Relaxed point defects in PtO2 (Pnnm)

Each is one defect in a periodic cell, named by the atoms that it adds and removes. Nearby atoms may have rearranged, and its site needn't be the most stable one. Unless it was free, the lattice is the bulk crystal's, which may come from another functional.

Pt in place of one O atom (O51Pt27, charge +1, atomic moments summing to 0.9 μB), loosely relaxed in r2SCAN:
78
Lattice="-9.0603 0 3.1467 -4.5301 -9.02 0 0 -4.51 9.4402" pbc="T T T"
Pt -0.12 -0.221 0.009
O -5.686 -8.466 1.595
Pt -6.836 -6.786 1.592
O -3.378 -5.016 1.616
O -5.615 -3.856 1.583
Pt -2.294 -2.302 1.606
O -3.48 -0.667 1.58
Pt -9.078 -9.014 3.145
Pt -4.527 -9.032 3.145
O -3.325 -7.384 3.148
O -10.209 -6.102 3.143
O -5.702 -6.14 3.137
Pt -9.041 -4.498 3.149
O -5.712 -1.616 3.147
O -7.895 -7.399 3.154
Pt -4.534 -4.492 3.167
O -7.876 -2.874 3.152
O -3.384 -2.859 3.195
O -1.181 -1.644 3.157
O -12.53 -9.693 4.708
O -7.983 -9.648 4.715
O -10.16 -8.357 4.718
O -5.631 -8.399 4.702
Pt -6.791 -6.763 4.717
O -7.962 -5.134 4.73
O -3.434 -5.13 4.724
O -10.126 -3.893 4.746
O -5.626 -3.886 4.733
O -1.071 -3.869 4.736
Pt -6.787 -2.256 4.723
Pt -2.262 -2.251 4.736
Pt -11.263 -6.686 4.756
O -10.221 -10.636 6.278
O -5.7 -10.647 6.308
Pt -9.06 -9.004 6.279
Pt -4.532 -8.999 6.273
O -7.877 -7.387 6.287
O -3.386 -7.364 6.251
O -5.707 -6.136 6.289
Pt -9.03 -4.496 6.32
Pt -4.533 -4.521 6.297
O -7.887 -2.862 6.29
O -3.358 -2.899 6.298
O -10.14 -6.131 6.375
Pt -11.308 -11.26 7.847
O -7.953 -9.634 7.838
O -3.374 -9.523 7.821
Pt -2.29 -6.812 7.843
Pt -6.837 -11.29 7.853
O -12.483 -9.628 7.861
O -10.133 -8.378 7.861
O -5.618 -8.364 7.854
Pt -11.309 -6.753 7.869
Pt -6.8 -6.749 7.864
O -3.464 -5.177 7.872
O -7.947 -5.115 7.888
O -5.618 -3.879 7.858
O -1.143 -3.938 7.859
O -10.136 -10.645 9.345
O -12.383 -11.887 9.43
O -7.906 -11.93 9.444
Pt -3.959 -11.545 9.435
O -5.819 -10.547 9.443
Pt -9.03 -9.009 9.414
Pt -4.519 -8.908 9.441
O -7.882 -7.375 9.44
O -3.381 -7.358 9.443
O -1.235 -6.344 9.446
O -5.717 -6.136 9.441
Pt -4.548 -4.521 9.441
O -10.233 -6.147 9.45
Pt -9.054 -4.513 9.453
O -10.162 -12.874 11.006
Pt -11.251 -11.192 10.961
O -7.961 -9.644 11.014
O -10.121 -8.404 10.987
Pt -6.799 -6.758 11.017
O -8.005 -5.177 11.038

One interstitial He atom (HeO8Pt4), relaxed in r2SCAN with the lattice free:
13
Lattice="0.0345 4.4619 3.1518 -0.0345 -4.4619 3.1518 4.6615 0.0346 -3.1518" pbc="T T T"
O 3.486 0.581 -1.576
O 3.377 -1.549 -0.005
Pt 4.646 0.042 0
O 3.411 2.913 0.005
Pt 2.279 -2.225 1.576
He 4.629 -2.188 1.576
O 1.078 -0.613 1.576
O 3.552 0.662 1.576
Pt 2.351 2.274 1.576
O 1.219 -2.864 3.147
Pt 4.646 0.042 3.152
O 1.253 1.598 3.156
O 1.146 -0.532 4.728

One interstitial C atom (CO48Pt24), relaxed in r2SCAN with the lattice free:
73
Lattice="-9.0769 -0.0529 0.0544 0.0566 0.0571 -9.4746 4.4863 -9.0784 0.027" pbc="T T T"
Pt -4.505 -9.071 -9.374
O -3.302 -7.455 -9.392
O 1.195 -7.434 -9.418
O -5.714 -6.188 -9.362
O -1.166 -6.132 -9.394
Pt 0.035 -4.514 -9.436
O -3.3 -2.923 -9.409
O 1.234 -2.888 -9.438
O -5.683 -1.616 -9.396
Pt -4.485 0.019 -9.444
Pt -4.527 -4.558 -9.324
O -1.093 -8.418 -7.855
O 3.501 -8.373 -7.854
Pt 2.28 -6.777 -7.855
O 1.098 -5.165 -7.859
O -1.031 -3.853 -7.877
Pt -2.174 -2.214 -7.91
O -3.393 -0.603 -7.88
Pt -2.251 -6.781 -7.812
O -3.425 -5.161 -7.764
O -5.597 -3.909 -7.763
Pt -6.755 -2.282 -7.803
O -7.898 -0.632 -7.835
O -3.265 -2.868 -6.361
O -0.971 -1.579 -6.401
Pt -0.015 -9.04 -6.283
O 1.156 -7.411 -6.322
Pt 0.016 -4.515 -6.28
O 1.259 -2.924 -6.29
Pt -4.479 -9.06 -6.243
O -3.335 -7.422 -6.237
O -5.738 -6.174 -6.193
O -1.203 -6.116 -6.228
Pt -4.523 -4.543 -6.172
O -5.684 -1.624 -6.222
Pt -2.143 -2.074 -4.889
O -3.351 -0.468 -4.786
O -1.09 -8.412 -4.695
O 3.477 -8.41 -4.723
Pt 2.224 -6.835 -4.709
O 1.038 -5.205 -4.693
O -1.071 -3.81 -4.745
O -7.937 -0.665 -4.664
Pt -2.283 -6.799 -4.649
O -3.503 -5.221 -4.565
O -5.691 -3.999 -4.596
Pt -6.786 -2.316 -4.641
O -3.649 -2.651 -3.913
O -1.217 -1.571 -3.16
Pt -0.036 -9.081 -3.113
O -3.356 -7.496 -3.077
O 1.13 -7.479 -3.123
O -5.832 -6.331 -3.065
O -1.229 -6.153 -3.074
Pt -0.029 -4.535 -3.128
O 1.178 -2.919 -3.134
O -5.755 -1.632 -3.054
Pt -9.047 -0.039 -3.089
Pt -4.658 -4.688 -2.94
C -3.514 -3.168 -2.814
O 1.016 -5.243 -1.555
Pt -2.315 -2.335 -1.554
O -3.465 -0.68 -1.553
O -1.118 -8.474 -1.531
O 3.422 -8.457 -1.531
Pt -2.29 -6.856 -1.489
Pt 2.207 -6.866 -1.535
O -1.094 -3.919 -1.537
Pt -6.835 -2.327 -1.481
O -7.978 -0.689 -1.506
O -3.543 -5.315 -1.406
O -5.74 -4.021 -1.397
O -1.167 -1.577 0.017

One interstitial N atom (NO48Pt24, net moment 1 μB), relaxed in r2SCAN with the lattice free:
73
Lattice="-9.0736 0.0443 0.0387 0.0402 -0.0531 -9.4776 -4.4931 -9.0735 -0.0309" pbc="T T T"
O -10.241 -6.183 -9.458
O -5.677 -6.184 -9.483
O -7.908 -7.308 -9.408
O -5.678 -1.598 -9.443
Pt -9.082 -8.941 -9.346
O -5.561 -8.47 -7.969
Pt -2.238 -2.316 -7.981
Pt -11.348 -6.796 -7.881
Pt -6.746 -6.812 -7.891
O -7.919 -5.185 -7.861
O -3.423 -5.201 -7.932
O -10.098 -3.9 -7.922
O -5.555 -3.897 -7.938
Pt -6.769 -2.294 -7.899
O -8.014 -0.708 -7.887
O -10.265 -8.449 -7.808
O -3.476 -0.646 -7.828
Pt -4.503 -4.561 -6.355
O -3.329 -2.939 -6.392
O -1.164 -1.68 -6.392
Pt 0.001 -0.058 -6.355
Pt -9.061 -9.075 -6.308
O -7.849 -7.458 -6.324
O -12.413 -7.445 -6.314
O -10.253 -6.155 -6.322
O -5.661 -6.195 -6.318
Pt -9.038 -4.555 -6.321
O -7.852 -2.945 -6.32
O -5.718 -1.64 -6.304
O -5.56 -8.467 -4.793
Pt -6.758 -6.836 -4.755
O -7.954 -5.212 -4.753
O -3.449 -5.233 -4.775
O -10.117 -3.915 -4.757
O -5.586 -3.915 -4.774
Pt -2.229 -2.334 -4.828
O -3.444 -0.697 -4.772
O -10.131 -8.392 -4.746
Pt -11.323 -6.8 -4.746
Pt -6.788 -2.297 -4.743
O -7.987 -0.676 -4.739
O -3.264 -3.041 -3.267
O -1.085 -1.738 -3.27
O -7.832 -7.484 -3.178
O -12.39 -7.443 -3.168
O -10.233 -6.173 -3.17
O -5.697 -6.193 -3.169
Pt -9.02 -4.577 -3.166
Pt -4.518 -4.581 -3.201
O -5.71 -1.647 -3.178
Pt -9.047 -0.004 -3.161
Pt -4.513 -0.046 -3.182
O -7.826 -2.959 -3.147
N -3.35 -0.936 -1.902
O -5.51 -8.401 -1.658
Pt -2.156 -2.429 -1.722
O -10.075 -8.378 -1.581
Pt -11.32 -6.793 -1.584
Pt -6.776 -6.799 -1.584
O -7.946 -5.195 -1.579
O -3.45 -5.218 -1.612
O -10.067 -3.982 -1.576
O -5.578 -3.881 -1.618
Pt -6.769 -2.26 -1.575
O -7.976 -0.645 -1.567
O -3.107 -0.238 -0.885
O -3.308 -2.938 -0.106
O -1.124 -1.714 -0.083
O -12.422 -7.421 -0.006
Pt -9.031 -4.549 0.011
Pt -4.521 -4.523 -0.04
O -7.837 -2.924 -0.007
Pt -9.084 0.009 -0.003
